Relaxed structures from a DFT study of the aqueous equilibrium [Zn(H2O)6]²⁺ + CH3O3S⁻ ⇌ [Zn(CH3O3S)(H2O)5]⁺ + H2O; ligand, in any protonation state: methanesulfonate

They can include metastable forms and fragments. Learned potentials proposed many of the starting structures.

A dissolved species (1 C, 13 H, 8 O, 1 S and 1 Zn atoms, charge +1, singlet), relaxed in B3LYP-D4 in a continuum of water:
24
pbc="F F F"
Zn -0.11 0.941 0.387
O 0.061 -0.599 -1.053
S 0.063 -2.052 -0.719
C 0.28 -2.897 -2.253
O -1.23 -2.459 -0.154
O 1.199 -2.388 0.15
H -0.556 -2.633 -2.913
H 0.286 -3.975 -2.045
H 1.237 -2.581 -2.689
O -0.168 2.496 1.831
O 1.393 1.999 -0.681
O -1.542 1.948 -0.815
O -1.724 -0.119 1.296
O 1.309 -0.045 1.655
H 2.165 0.412 1.702
H -1.769 -1.03 0.929
H -1.29 2.845 -1.092
H -0.002 2.209 2.744
H 1.909 2.624 -0.146
H -2.421 2.038 -0.411
H 2.048 1.426 -1.113
H -1.637 -0.225 2.257
H 1.499 -0.931 1.271
H -1 2.995 1.863

A dissolved species (1 C, 11 H, 7 O, 1 S and 1 Zn atoms, charge +1, singlet), relaxed in B3LYP-D4 in a continuum of water:
21
pbc="F F F"
Zn 0.884 0.784 -0.23
O -1.181 -2.036 -0.722
S -1.508 -1.156 0.406
C -2.138 -2.152 1.718
O -0.27 -0.512 0.944
O -2.515 -0.14 0.078
H -1.377 -2.898 1.982
H -3.053 -2.641 1.356
H -2.36 -1.499 2.572
O 1.115 -0.733 -1.598
O 2.029 2.164 -1.302
O 2.148 0.989 1.355
O -0.774 1.981 -0.439
H 0.36 -1.363 -1.527
H 2.17 0.246 1.981
H -0.861 2.475 -1.271
H 2.969 1.938 -1.407
H 1.706 2.362 -2.197
H 1.176 -0.472 -2.532
H 3.074 1.22 1.171
H -1.592 1.442 -0.34

A dissolved species (1 C, 13 H, 8 O, 1 S and 1 Zn atoms, charge +1, singlet), relaxed in B3LYP-D4 in a continuum of water:
24
pbc="F F F"
Zn -0.033 0.806 -0.616
O -0.06 -2.789 -0.203
S 0.08 -1.951 0.994
C -0.755 -2.756 2.325
O -0.613 -0.644 0.811
O 1.479 -1.751 1.393
H -0.269 -3.727 2.488
H -0.669 -2.125 3.219
H -1.807 -2.892 2.041
O 2.027 0.544 -0.081
O -2.051 1.081 -1.216
O -0.359 2.288 0.878
O 0.112 -0.727 -2.089
O 0.613 2.258 -2.025
H -0.182 1.972 1.779
H 1.457 2.69 -1.814
H 0.067 -1.608 -1.656
H -2.42 1.954 -1.005
H 2.399 1.298 0.405
H -2.214 0.951 -2.164
H -0.015 2.982 -2.185
H 0.947 -0.718 -2.584
H 0.18 3.089 0.775
H 2.087 -0.224 0.531

A dissolved species (1 C, 13 H, 8 O, 1 S and 1 Zn atoms, charge +1, singlet), relaxed in B3LYP-D4 in a continuum of water:
24
pbc="F F F"
Zn 0.08 0.851 -0.642
O 0.031 -2.738 -0.262
S 0.114 -1.919 0.953
C -0.788 -2.741 2.229
O -0.565 -0.606 0.756
O 1.492 -1.729 1.423
H -1.824 -2.871 1.892
H -0.311 -3.714 2.403
H -0.747 -2.121 3.135
O 2.104 0.589 0
O -1.897 1.142 -1.371
O -0.321 2.337 0.831
O 0.381 -0.667 -2.111
O 0.748 2.332 -2.004
H -0.234 2.014 1.742
H 1.604 2.735 -1.784
H 0.2 -1.549 -1.717
H -2.352 0.323 -1.627
H 2.439 1.341 0.513
H -2.485 1.571 -0.727
H 0.136 3.076 -2.129
H -0.194 -0.594 -2.89
H 0.249 3.122 0.779
H 2.138 -0.185 0.607

A dissolved species (1 C, 13 H, 8 O, 1 S and 1 Zn atoms, charge +1, singlet), relaxed in B3LYP-D4 in a continuum of water:
24
pbc="F F F"
Zn 0.082 0.859 -0.649
O 0.046 -2.734 -0.268
S 0.12 -1.914 0.947
C -0.781 -2.739 2.221
O -0.565 -0.605 0.747
O 1.496 -1.717 1.42
H -1.815 -2.877 1.88
H -0.299 -3.71 2.398
H -0.746 -2.119 3.126
O 2.104 0.595 -0.006
O -1.896 1.152 -1.372
O -0.324 2.349 0.819
O 0.375 -0.66 -2.118
O 0.763 2.336 -2.008
H -0.453 1.978 1.707
H 1.624 2.728 -1.786
H 0.205 -1.543 -1.72
H -2.355 0.329 -1.607
H 2.447 1.35 0.499
H -2.479 1.597 -0.735
H 0.161 3.088 -2.132
H -0.216 -0.591 -2.885
H 0.369 3.023 0.919
H 2.138 -0.174 0.606

A dissolved species with 12 outer waters (1 C, 37 H, 20 O, 1 S and 1 Zn atoms, charge +1, singlet), relaxed in B3LYP-D4 in a continuum of water:
60
pbc="F F F"
Zn -0.886 0.161 -0.459
O 0.075 -3.217 0.241
S -0.823 -2.667 1.268
C -2.035 -3.9 1.626
O -1.57 -1.495 0.76
O -0.133 -2.356 2.53
H -2.57 -4.139 0.698
H -1.514 -4.786 2.013
H -2.724 -3.496 2.38
O 1.111 0.259 0.273
O -2.84 0.078 -1.354
O -1.61 1.375 1.077
O -0.185 -1.254 -1.858
O -0.417 1.885 -1.709
H -1.359 1.022 1.97
H 0.539 1.85 -1.95
H -0.196 -2.137 -1.443
H -2.838 0.545 -2.224
H 1.258 0.601 1.189
H -3.5 0.535 -0.811
H -0.477 2.67 -1.111
H -0.666 -1.306 -2.74
H -1.233 2.283 0.998
H 1.662 -0.56 0.198
O -0.841 0.257 3.426
H -0.681 -0.691 3.236
H -1.394 0.296 4.242
O 2.32 1.609 -1.795
H 2.886 2.378 -1.629
H 2.078 1.248 -0.911
O 1.309 -1.04 -5.381
H 1.514 -0.213 -5.844
H 1.807 -0.988 -4.53
O 2.599 -1.568 2.786
H 2.894 -1.666 1.861
H 1.678 -1.9 2.757
O -1.236 -1.174 -4.274
H -0.382 -1.084 -4.762
H -1.615 -0.269 -4.242
O 2.403 -1.007 -2.811
H 2.614 -0.076 -2.589
H 1.481 -1.103 -2.474
O 2.064 3.397 1.416
H 2.363 4.097 2.014
H 1.999 2.587 1.975
O 1.692 1.059 2.834
H 2.163 0.197 2.922
H 0.791 0.884 3.198
O -0.398 3.695 0.333
H 0.511 3.682 0.738
H -0.728 4.601 0.419
O 2.603 -2.005 -0.075
H 2.767 -1.83 -1.023
H 1.816 -2.588 -0.05
O -2.23 1.36 -3.675
H -1.532 1.771 -3.113
H -2.692 2.082 -4.127
O -2.397 0.369 5.689
H -2.023 0.932 6.386
H -3.272 0.749 5.513
